Relaxed structures from a DFT study of these cases:
- an O vacancy with added H near the interface of amorphous Al2O3 on amorphous InGa3Zn2O8
- an O vacancy near the interface of amorphous Al2O3 on amorphous InGa3Zn2O8

They can include metastable forms and reference structures, such as a clean host or a free molecule. Learned potentials proposed many of the starting structures, and made any amorphous part.

A periodic cell (Al52Ga30HIn10O157Zn20, charge +2, net moment 1 μB), relaxed in HSE06:
270
Lattice="11 0 0 0 11 0 0 0 25.3497" pbc="T T T"
Ga 8.343 3.951 0.234
O 7.855 9.387 0.215
O 0.241 9.883 0.275
In 2.468 3.902 0.487
O 5.525 7.172 0.606
Zn 7.573 0.345 0.745
Zn 3.559 0.679 0.692
Ga 9.557 9.081 0.938
Ga 5.496 5.231 0.98
Ga 3.408 7.331 1.008
O 5.763 3.193 1.217
O 3.645 5.462 1.162
O 8.931 5.484 1.163
O 1.483 7.711 1.19
In 10.959 6.178 1.256
O 8.941 2.847 1.591
O 0.314 0.97 1.746
O 2.943 2.284 1.692
Zn 10.884 2.851 1.684
O 3.264 10.096 1.732
Zn 1.413 9.707 1.892
O 8.958 10.547 2.143
O 6.26 0.358 2.188
O 0.762 4.448 2.314
O 9.847 7.797 2.323
Ga 6.017 2.095 2.628
O 5.97 5.543 2.788
Zn 8.27 6.43 2.767
O 3.919 7.813 2.766
O 7.201 8.027 3.013
Ga 10.262 0.371 3.161
Zn 8.647 3.687 3.269
Ga 5.595 7.309 3.369
Ga 3.833 9.861 3.447
Ga 2.814 2.01 3.478
In 7.261 10.017 3.474
O 0.355 9.832 3.592
O 4.634 2.549 3.866
O 7.263 2.454 3.936
Zn 4.763 4.586 3.911
O 0.916 6.711 3.851
Ga 10.691 8.074 3.954
O 2.86 0.341 4.132
Ga 1.253 4.808 4.068
O 9.992 1.85 4.274
O 8.674 5.257 4.291
Zn 2.762 7.132 4.294
O 5.401 9.734 4.383
O 1.746 2.954 4.584
O 3.086 5.217 4.658
O 8.625 10.685 4.927
O 2.939 8.901 5.018
Zn 1.588 10.326 5.109
Ga 8.295 1.53 5.202
O 5.155 7.219 5.178
Ga 5.469 2.462 5.565
O 5.898 4.266 5.615
O 10.021 8.031 5.628
O 0.511 4.707 5.809
Zn 10.694 2.914 5.858
Ga 4.588 8.845 5.97
O 6.633 1.157 6.102
In 7.803 4.994 6.192
Zn 4.805 5.848 6.424
O 8.738 2.873 6.486
In 2.427 3.876 6.517
Zn 10.743 6.347 6.575
O 4.035 2.449 6.737
In 9.11 9.587 6.688
O 0.595 10.317 6.705
O 4.524 10.439 6.986
O 7.095 9.184 7.226
O 0.956 2.482 7.439
Ga 6.296 10.82 7.363
O 9.175 5.75 7.457
O 1.309 7.086 7.474
Zn 1.54 0.628 7.733
O 3.612 5.095 7.732
O 6.318 5.998 7.658
O 4.223 8.046 7.777
Ga 0.862 8.78 7.785
O 8.869 0.277 8.064
Ga 4.445 1.927 8.442
In 8.038 2.219 8.457
O 10.113 8.89 8.469
O 6.126 1.167 8.686
Zn 2.874 6.715 8.658
Ga 3.867 9.783 8.667
In 6.184 7.828 8.758
O 3.149 0.747 8.889
O 2.05 9.514 8.933
Ga 5.475 4.831 8.952
O 7.14 3.984 9.103
Ga 0.377 2.738 9.207
Zn 8.799 5.11 9.207
O 9.654 3.214 9.507
O 4.506 3.305 9.647
O 5.478 9.697 9.63
O 0.26 0.887 9.719
O 1.625 3.955 9.82
Ga 9.61 10.937 9.755
Ga 9.495 7.916 9.884
O 4.893 6.301 9.956
O 7.774 7.351 9.983
Zn 1.92 0.057 10.352
O 10.054 6.243 10.354
Zn 6.308 0.238 10.546
O 8.232 0.995 10.561
O 2.128 6.932 10.601
Ga 3.098 3.364 10.812
O 9.809 9.475 10.968
In 0.756 5.428 11.11
O 2.987 9.84 11.354
O 2.472 1.785 11.551
In 9.147 2.59 11.623
Zn 7.875 6.303 11.706
Ga 4.475 6.357 11.739
Ga 2.227 8.298 11.853
O 10.992 3.54 11.95
O 3.576 4.678 12.032
O 5.357 1.042 12.057
O 8.265 4.462 12.167
O 6.11 6.869 12.43
Zn 3.694 0.206 12.509
O 10.328 1.141 12.85
Ga 1.113 1.587 12.831
Ga 9.886 9.081 12.791
O 3.526 7.472 12.941
O 8.545 7.814 12.977
O 0.673 8.331 12.974
O 0.676 5.641 13.239
Ga 6.214 1.907 13.381
O 2.001 0.11 13.545
Ga 6.782 8.236 13.492
O 8.06 2.15 13.634
Al 0.072 4.067 13.638
O 6.02 3.709 13.677
Al 7.86 4.087 13.835
Zn 4.137 4.157 13.758
O 6.617 10.022 13.752
O 1.306 2.901 14.088
Al 0.773 7.045 14.221
O 9.756 10.025 14.371
Ga 9.487 0.96 14.563
O 9.609 4.096 14.628
Al 3.773 7.498 14.744
O 7.557 5.575 14.853
O 4.251 5.728 15.027
O 5.558 1.379 15.089
O 5.849 7.604 15.081
O 3.386 9.269 15.105
Al 2.046 10.487 15.158
O 2.142 6.792 15.253
O 10.403 7.27 15.277
Al 6.53 10.87 15.259
O 3.342 3.449 15.504
Al 5.921 5.786 15.614
Al 8.866 6.473 15.701
Al 1.523 2.531 15.846
Al 10.015 8.98 15.806
O 8.126 0.381 15.876
O 10.606 1.914 15.897
Al 2.623 5.149 15.898
O 2.35 0.971 16.056
Al 4.848 2.699 16.145
O 8.367 8.187 16.128
O 0.699 9.673 16.073
O 0.936 4.298 16.197
Al 9.94 3.569 16.377
O 5.888 4.121 16.457
O 5.805 9.841 16.457
Al 6.639 8.251 16.664
Al 4.15 9.373 16.71
O 8.23 2.881 16.935
O 9.087 5.22 17.003
O 4.277 7.685 17.088
O 6.758 6.343 17.217
Al 7.409 4.405 17.324
Al 8.1 1.205 17.448
O 2.769 5.345 17.649
O 3.011 10.225 17.632
O 4.428 1.978 17.658
O 1.675 2.535 17.829
Al 1.27 9.647 17.782
Al 2.817 1.048 17.923
O 10.45 3.462 18.21
Al 1.298 4.365 18.192
Al 3.12 6.989 18.186
O 1.672 7.987 18.22
O 6.657 0.652 18.306
O 10.367 9.015 18.267
O 6.894 8.593 18.41
O 9.492 0.774 18.456
Al 0.06 1.784 18.538
O 0.187 5.811 18.515
O 1.011 0.197 18.617
Al 9.666 4.98 18.886
Al 7.108 6.936 18.883
Al 0.13 7.497 18.947
Al 5.264 1.601 19.2
O 8.826 6.704 19.334
Al 6.47 10.127 19.38
Al 9.571 10.226 19.37
O 3.542 0.945 19.661
O 4.852 9.363 19.738
O 3.574 6.808 19.864
O 6.008 6.29 20.046
O 6.096 3.014 20.119
O 1.851 4.322 20.056
O 8.05 10.041 20.209
O 0.539 1.887 20.268
H 8.909 6.721 20.3
Al 1.042 0.144 20.511
O 5.871 0.537 20.597
O 9.784 4.69 20.632
O 2.168 9.738 20.594
O 0.275 7.457 20.673
Al 4.981 7.827 20.734
Al 3.833 10.476 20.682
Al 5.964 4.68 20.787
Al 2.934 5.511 20.846
O 10.504 10.326 20.816
Al 1.337 3.061 21.232
O 4.294 4.548 21.449
Al 6.656 1.868 21.498
Al 0.13 5.8 21.575
Al 1.813 8.176 21.603
O 6.44 8.436 21.568
O 3.667 8.264 21.936
Al 7.684 9.557 21.89
O 8.318 2.366 22.008
O 1.862 6.283 21.988
O 7.21 4.888 22.07
Al 8.91 4.229 22.161
O 1.075 0.378 22.294
O 2.674 2.454 22.282
O 0.429 4.031 22.378
O 3.996 10.979 22.461
Al 10.684 10.181 22.629
Al 4.113 3.351 22.745
O 9.757 6.09 22.656
O 9.163 9.056 22.726
O 7.159 0.089 22.834
O 5.659 2.501 22.831
Al 2.534 0.813 23.063
O 0.872 8.824 23.053
O 5.062 6.392 23.265
Al 8.485 1.328 23.471
Al 6.628 5.796 23.5
Al 4.275 7.899 23.529
Al 5.435 10.829 23.535
Al 9.29 7.485 23.568
O 9.992 0.469 23.877
O 9.296 3.849 23.949
Al 0.063 3.947 24.085
O 7.632 7.124 24.081
O 5.457 9.153 24.107
O 4.054 3.474 24.476
O 2.931 8.003 24.646
O 2.123 0.534 24.709
Al 5.736 2.606 24.797
O 6.653 4.594 24.849
Al 1.1 8.376 24.801
O 5.126 0.886 24.893
O 7.549 1.911 24.855
O 0.939 5.143 25.004
O 10.327 7.68 24.983
O 0.516 2.572 25.067
Al 6.633 8.229 25.085
Al 0.415 0.739 25.241

A periodic cell (Al52Ga30HIn10O157Zn20, charge +2, net moment 1 μB), relaxed in HSE06:
270
Lattice="11 0 0 0 11 0 0 0 25.3497" pbc="T T T"
O 7.849 9.352 0.234
Ga 8.345 4.034 0.329
O 0.276 9.889 0.294
In 2.498 3.882 0.48
O 5.545 7.124 0.641
Zn 7.535 0.289 0.655
Zn 3.592 0.674 0.715
Ga 9.575 9.084 0.946
Ga 5.502 5.197 1.004
Ga 3.435 7.311 0.999
O 5.793 3.175 1.209
O 3.654 5.438 1.178
O 8.979 5.551 1.158
O 1.518 7.726 1.202
In 0.016 6.204 1.297
O 8.979 2.886 1.603
O 2.976 2.277 1.702
Zn 10.921 2.87 1.704
O 3.289 10.086 1.736
O 0.34 0.995 1.765
Zn 1.441 9.682 1.913
O 8.98 10.551 2.127
O 6.274 0.343 2.156
O 0.791 4.46 2.327
O 9.876 7.811 2.342
Ga 6.04 2.074 2.625
O 5.993 5.512 2.804
Zn 8.316 6.428 2.812
O 3.945 7.799 2.759
O 7.225 8.012 3.015
Ga 10.274 0.37 3.165
Zn 8.703 3.629 3.341
Ga 5.618 7.286 3.359
Ga 3.861 9.854 3.45
In 7.286 10.012 3.448
Ga 2.838 2.005 3.488
O 0.379 9.843 3.605
O 0.939 6.713 3.843
O 7.282 2.415 3.935
O 4.66 2.533 3.868
Zn 4.783 4.568 3.934
Ga 10.722 8.085 3.972
O 2.887 0.334 4.133
Ga 1.28 4.806 4.083
O 9.992 1.866 4.267
O 8.693 5.234 4.31
Zn 2.79 7.127 4.287
O 5.433 9.733 4.377
O 1.766 2.951 4.587
O 3.107 5.215 4.671
O 8.651 10.671 4.916
O 2.969 8.896 5.01
Zn 1.624 10.327 5.125
Ga 8.3 1.503 5.221
O 5.179 7.208 5.171
Ga 5.476 2.437 5.577
O 5.908 4.24 5.629
O 10.033 8.016 5.634
O 0.524 4.702 5.814
Zn 10.689 2.92 5.88
Ga 4.623 8.837 5.966
O 6.643 1.135 6.116
In 7.799 4.985 6.214
Zn 4.805 5.847 6.422
O 8.743 2.855 6.49
In 2.432 3.861 6.535
Zn 10.75 6.334 6.593
O 4.036 2.432 6.739
In 9.106 9.566 6.688
O 0.607 10.302 6.704
O 4.536 10.429 6.981
O 7.093 9.162 7.218
O 0.951 2.479 7.444
Ga 6.304 10.801 7.389
O 9.184 5.732 7.466
O 1.323 7.073 7.476
Zn 1.516 0.621 7.75
O 3.624 5.083 7.737
O 6.317 5.991 7.654
O 4.231 8.035 7.768
Ga 0.866 8.766 7.788
O 8.853 0.257 8.061
Ga 4.439 1.913 8.447
In 8.031 2.208 8.464
O 10.114 8.869 8.458
O 6.121 1.159 8.694
Zn 2.887 6.71 8.664
Ga 3.865 9.771 8.656
In 6.182 7.811 8.765
O 3.144 0.727 8.881
O 2.054 9.489 8.943
Ga 5.466 4.819 8.951
O 7.135 3.978 9.088
Ga 0.373 2.735 9.22
Zn 8.796 5.11 9.225
O 9.646 3.205 9.503
O 5.485 9.693 9.613
O 0.259 0.871 9.699
O 4.502 3.29 9.651
O 1.632 3.948 9.808
Ga 9.599 10.934 9.757
Ga 9.496 7.9 9.878
O 4.892 6.292 9.956
O 7.781 7.311 9.972
O 10.089 6.24 10.328
Zn 1.925 0.046 10.355
Zn 6.293 0.235 10.557
O 8.221 0.995 10.552
O 2.177 6.918 10.624
Ga 3.092 3.347 10.816
O 9.785 9.465 10.955
In 0.775 5.426 11.109
O 2.989 9.831 11.361
O 2.457 1.766 11.54
In 9.132 2.598 11.619
Zn 7.817 6.305 11.715
Ga 4.417 6.367 11.733
O 10.987 3.542 11.921
Ga 2.214 8.301 11.874
O 3.551 4.671 12.03
O 5.331 1.032 12.059
O 8.234 4.467 12.154
O 6.06 6.885 12.426
Zn 3.678 0.186 12.537
O 10.308 1.146 12.818
Ga 1.096 1.568 12.819
Ga 9.853 9.069 12.778
O 3.491 7.469 12.972
O 8.496 7.82 12.968
O 0.64 8.319 12.958
O 0.665 5.633 13.233
Ga 6.193 1.894 13.385
O 1.966 0.091 13.543
Ga 6.733 8.243 13.5
O 8.038 2.133 13.61
Al 0.067 4.053 13.615
O 6.006 3.697 13.669
Al 7.846 4.079 13.827
Zn 4.131 4.163 13.756
O 6.561 10.025 13.765
O 1.295 2.882 14.068
Al 0.738 7.039 14.216
O 9.738 10.039 14.336
Ga 9.463 0.969 14.535
O 9.594 4.054 14.577
Al 3.723 7.496 14.786
O 7.529 5.552 14.877
O 4.217 5.726 15.026
O 5.54 1.384 15.098
O 5.821 7.608 15.101
O 3.337 9.275 15.103
O 10.358 7.295 15.249
Al 1.99 10.474 15.164
O 2.093 6.779 15.263
Al 6.492 10.866 15.279
O 3.317 3.44 15.49
Al 5.879 5.81 15.632
Al 8.828 6.51 15.706
Al 1.502 2.511 15.832
Al 9.974 9.009 15.781
O 8.109 0.362 15.86
O 10.587 1.896 15.874
Al 2.586 5.133 15.889
O 2.324 0.95 16.057
Al 4.825 2.712 16.144
O 8.332 8.229 16.096
O 0.648 9.675 16.087
O 0.903 4.273 16.169
Al 9.961 3.579 16.345
O 5.86 4.141 16.46
O 5.748 9.836 16.475
Al 6.624 8.262 16.681
Al 4.087 9.37 16.714
O 8.213 2.892 16.861
O 9.135 5.205 16.92
O 4.163 7.671 17.055
Al 7.45 4.464 17.188
O 6.799 6.367 17.216
Al 8.1 1.228 17.404
O 4.375 1.968 17.639
O 2.749 5.32 17.632
O 2.947 10.188 17.668
O 1.643 2.521 17.821
Al 1.171 9.613 17.827
Al 2.767 1.019 17.921
O 6.636 0.693 18.249
O 10.413 3.463 18.202
Al 1.303 4.338 18.211
Al 2.994 6.988 18.171
O 1.524 7.953 18.276
O 10.309 9.097 18.294
O 6.91 8.642 18.412
O 9.441 0.814 18.487
O 0.975 0.207 18.633
Al 0.025 1.802 18.552
O 0.27 5.762 18.599
Al 9.675 5.048 18.865
Al 7.329 7.006 18.895
Al 10.855 7.456 18.985
O 9.03 6.766 19.061
Al 5.229 1.63 19.161
H 6.91 3.436 19.262
Al 6.482 10.197 19.341
Al 9.517 10.266 19.407
O 3.538 0.937 19.663
O 6.077 3.312 19.774
O 3.615 6.792 19.811
O 4.9 9.441 19.794
O 1.929 4.252 20.042
O 6.115 6.374 20.004
O 0.521 1.902 20.281
O 7.996 10.056 20.262
Al 0.995 0.156 20.517
O 5.945 0.757 20.544
O 9.774 4.72 20.626
O 2.115 9.735 20.591
O 0.194 7.502 20.72
Al 5.009 7.84 20.682
Al 3.756 10.455 20.677
Al 5.974 4.83 20.804
Al 2.943 5.504 20.795
O 10.447 10.378 20.86
Al 1.361 3.055 21.231
O 4.328 4.55 21.423
Al 0.07 5.835 21.527
Al 1.758 8.165 21.576
O 6.404 8.355 21.663
Al 6.798 1.519 21.854
O 1.833 6.262 21.914
O 3.65 8.225 21.896
Al 7.643 9.493 21.928
O 8.38 2.357 22.067
Al 8.933 4.282 22.132
O 7.223 4.896 22.088
O 1.074 0.397 22.301
O 2.706 2.466 22.291
O 0.419 4.005 22.368
O 3.973 10.956 22.444
Al 4.159 3.359 22.735
Al 10.668 10.209 22.661
O 5.71 2.522 22.825
O 9.781 5.982 22.783
O 9.152 9.068 22.78
O 6.963 10.968 22.788
Al 2.538 0.828 23.061
O 0.868 8.841 23.061
O 5.04 6.31 23.307
Al 6.634 5.794 23.52
Al 4.253 7.831 23.487
Al 9.303 7.47 23.587
Al 5.353 10.718 23.57
Al 8.901 1.86 23.706
O 10.086 0.572 23.965
O 9.348 3.665 23.994
Al 0.14 3.997 24.082
O 7.638 7.116 24.093
O 5.393 9.073 24.169
O 4.098 3.465 24.473
O 2.923 7.941 24.624
O 2.169 0.541 24.715
Al 5.764 2.571 24.788
Al 1.115 8.379 24.801
O 5.137 0.855 24.883
O 7.564 1.894 24.85
O 6.712 4.6 24.87
O 0.978 5.188 25.015
O 10.344 7.691 24.998
O 0.603 2.617 25.084
Al 6.627 8.193 25.111
Al 0.483 0.748 25.283

A periodic cell (Al52Ga30HIn10O157Zn20, charge +1), relaxed in HSE06:
270
Lattice="11 0 0 0 11 0 0 0 25.3497" pbc="T T T"
Ga 8.379 3.966 0.235
O 7.872 9.377 0.21
O 0.269 9.895 0.271
In 2.491 3.901 0.466
O 5.56 7.2 0.603
Zn 7.588 0.331 0.736
Zn 3.569 0.681 0.687
Ga 9.583 9.08 0.926
Ga 5.522 5.237 0.961
Ga 3.449 7.345 0.992
O 3.674 5.471 1.123
O 5.78 3.178 1.205
O 8.968 5.497 1.158
O 1.524 7.722 1.17
In 10.997 6.191 1.256
O 8.954 2.851 1.589
O 0.327 0.98 1.741
O 2.962 2.288 1.687
Zn 10.902 2.862 1.672
O 3.284 10.096 1.728
Zn 1.43 9.711 1.891
O 8.976 10.543 2.136
O 6.277 0.347 2.183
O 0.781 4.452 2.315
O 9.875 7.802 2.318
Ga 6.034 2.086 2.621
O 5.98 5.539 2.773
Zn 8.304 6.419 2.777
O 3.944 7.812 2.757
O 7.234 8.011 3.044
Ga 10.277 0.375 3.155
Zn 8.672 3.66 3.286
Ga 5.616 7.305 3.368
Ga 3.846 9.858 3.446
Ga 2.828 2.01 3.473
In 7.279 10.009 3.472
O 0.372 9.836 3.591
O 0.934 6.715 3.837
O 7.274 2.435 3.934
O 4.649 2.54 3.86
Zn 4.781 4.579 3.906
Ga 10.708 8.078 3.957
O 2.867 0.338 4.123
Ga 1.268 4.806 4.069
O 9.995 1.851 4.271
O 8.676 5.237 4.3
Zn 2.783 7.129 4.283
O 5.416 9.724 4.377
O 1.761 2.951 4.581
O 3.101 5.215 4.645
O 8.638 10.674 4.929
O 2.951 8.901 5.008
Zn 1.603 10.33 5.123
Ga 8.298 1.513 5.21
O 5.153 7.21 5.172
Ga 5.475 2.45 5.567
O 5.901 4.256 5.61
O 10.018 8.013 5.621
O 0.517 4.702 5.803
Zn 10.684 2.917 5.875
Ga 4.599 8.838 5.973
O 6.634 1.14 6.101
In 7.797 4.981 6.211
Zn 4.794 5.843 6.42
O 8.739 2.854 6.49
In 2.424 3.855 6.524
Zn 10.74 6.334 6.588
O 4.041 2.443 6.736
In 9.109 9.569 6.695
O 0.574 10.296 6.694
O 4.527 10.435 6.978
O 7.088 9.171 7.22
O 0.948 2.475 7.444
Ga 6.296 10.81 7.379
O 9.182 5.717 7.467
O 1.319 7.073 7.464
O 3.603 5.086 7.726
O 6.303 6.001 7.653
Zn 1.484 0.6 7.78
O 4.213 8.044 7.776
Ga 0.85 8.76 7.787
O 8.862 0.258 8.071
Ga 4.439 1.922 8.445
In 8.039 2.209 8.475
O 10.103 8.85 8.465
O 6.121 1.165 8.689
Zn 2.868 6.702 8.681
Ga 3.855 9.785 8.659
In 6.171 7.82 8.772
O 3.147 0.74 8.886
O 2.033 9.533 8.911
Ga 5.458 4.827 8.952
O 7.126 3.982 9.062
Ga 0.369 2.749 9.22
Zn 8.777 5.125 9.24
O 9.644 3.212 9.514
O 4.492 3.3 9.647
O 5.475 9.703 9.614
O 0.26 0.88 9.693
O 1.618 3.961 9.824
Ga 9.601 10.938 9.772
Ga 9.484 7.911 9.91
O 4.859 6.294 9.953
O 7.771 7.306 9.968
Zn 1.931 0.069 10.373
O 10.06 6.242 10.359
Zn 6.293 0.242 10.561
O 8.222 0.999 10.555
O 2.102 6.933 10.61
Ga 3.084 3.356 10.821
O 9.801 9.477 10.972
In 0.745 5.427 11.153
O 2.968 9.813 11.35
O 2.456 1.769 11.541
In 9.143 2.587 11.647
Zn 7.839 6.311 11.757
Ga 4.447 6.361 11.751
Ga 2.185 8.287 11.887
O 10.98 3.558 11.96
O 3.564 4.669 12.035
O 5.339 1.008 12.079
O 8.209 4.44 12.133
O 6.074 6.91 12.412
Zn 3.699 0.144 12.54
O 10.328 1.127 12.83
Ga 1.113 1.557 12.84
Ga 9.856 9.095 12.819
O 3.493 7.468 12.948
O 8.485 7.865 12.946
O 0.63 8.32 12.997
O 0.647 5.646 13.28
Ga 6.207 1.824 13.441
O 1.999 0.08 13.544
Ga 6.733 8.252 13.548
O 8.05 2.101 13.612
O 6.005 3.64 13.695
Al 0.069 4.055 13.668
Zn 4.13 4.117 13.761
Al 7.844 4.071 13.822
O 6.568 10.043 13.814
O 1.31 2.876 14.075
Al 0.702 7.049 14.285
O 9.728 10.051 14.386
Ga 9.467 0.975 14.57
O 9.573 4.013 14.583
O 7.541 5.602 14.739
Al 3.766 7.49 14.756
O 4.217 5.702 15.001
O 5.753 7.617 15.074
O 3.38 9.272 15.112
O 5.552 1.338 15.154
Al 2.028 10.469 15.169
O 2.115 6.801 15.27
O 10.305 7.301 15.299
Al 6.521 10.815 15.366
O 3.328 3.426 15.505
Al 5.91 5.781 15.563
Al 1.493 2.522 15.845
Al 8.715 6.545 15.781
O 8.117 0.395 15.914
O 10.583 1.92 15.896
Al 2.598 5.133 15.879
Al 9.953 9.015 15.855
O 2.32 0.958 16.057
O 0.903 4.293 16.137
O 8.282 8.286 16.119
O 0.677 9.665 16.059
Al 4.848 2.71 16.163
Al 9.904 3.605 16.371
O 5.876 4.128 16.472
O 5.798 9.779 16.576
Al 4.122 9.346 16.728
Al 6.618 8.137 16.839
O 8.192 2.953 16.91
O 9.12 5.241 16.943
O 6.828 6.331 17.039
O 4.202 7.665 17.122
Al 7.411 4.543 17.313
Al 8.089 1.296 17.438
O 2.713 5.322 17.628
O 2.972 10.199 17.648
O 4.383 1.984 17.666
O 1.645 2.537 17.813
Al 1.203 9.623 17.784
Al 2.78 1.033 17.91
O 10.43 3.5 18.208
Al 1.236 4.371 18.192
Al 2.969 6.983 18.151
O 10.297 9.11 18.207
O 6.643 0.726 18.298
O 1.521 7.972 18.261
O 9.47 0.871 18.466
Al 0.043 1.833 18.538
O 6.957 8.614 18.528
O 0.982 0.2 18.612
O 0.201 5.798 18.572
H 7.805 4.551 18.939
Al 9.589 5.089 18.905
Al 10.856 7.483 18.991
Al 5.228 1.636 19.194
O 9.042 6.854 19.269
Al 6.492 10.205 19.337
Al 9.593 10.325 19.34
O 3.517 0.942 19.667
Al 7.459 7.398 19.707
O 3.55 6.787 19.803
O 4.913 9.386 19.794
O 1.886 4.283 20.044
O 6.055 6.299 19.978
O 6.07 3.038 20.111
O 8.074 10.176 20.206
O 0.548 1.889 20.267
Al 1.072 0.152 20.488
O 5.859 0.572 20.593
O 9.82 4.691 20.645
Al 4.951 7.752 20.576
O 2.202 9.739 20.61
Al 5.991 4.718 20.74
O 0.289 7.51 20.701
Al 3.848 10.488 20.683
Al 2.933 5.492 20.809
O 10.525 10.339 20.802
Al 1.353 3.058 21.226
O 6.803 8.226 21.256
O 4.327 4.583 21.445
Al 6.663 1.912 21.461
Al 0.108 5.829 21.516
Al 1.82 8.158 21.555
O 3.755 8.207 21.878
Al 7.784 9.577 21.852
O 8.326 2.358 21.991
O 7.238 4.881 22.047
O 1.873 6.273 21.955
Al 8.954 4.233 22.146
O 1.105 0.39 22.281
O 2.713 2.459 22.271
O 0.456 4.01 22.381
O 4.014 10.964 22.466
Al 10.736 10.186 22.611
Al 4.144 3.369 22.727
O 9.819 6.046 22.72
O 9.221 9.057 22.724
O 7.186 0.038 22.819
O 5.679 2.487 22.831
O 0.927 8.836 23.048
Al 2.56 0.825 23.053
O 5.119 6.376 23.297
Al 8.507 1.328 23.452
Al 6.683 5.773 23.486
Al 4.299 7.866 23.491
Al 5.466 10.832 23.513
Al 9.344 7.475 23.553
O 10.02 0.475 23.865
O 9.308 3.812 23.948
O 7.676 7.121 24.048
O 5.544 9.114 23.965
Al 0.079 3.967 24.071
O 4.085 3.466 24.466
O 2.981 8.026 24.628
O 2.142 0.551 24.7
O 7.558 1.878 24.84
Al 5.756 2.58 24.79
Al 1.137 8.392 24.788
O 5.146 0.855 24.891
O 6.694 4.6 24.856
O 0.963 5.151 25.006
O 10.36 7.696 24.982
Al 6.669 8.218 25.041
O 0.539 2.59 25.068
Al 0.432 0.753 25.229
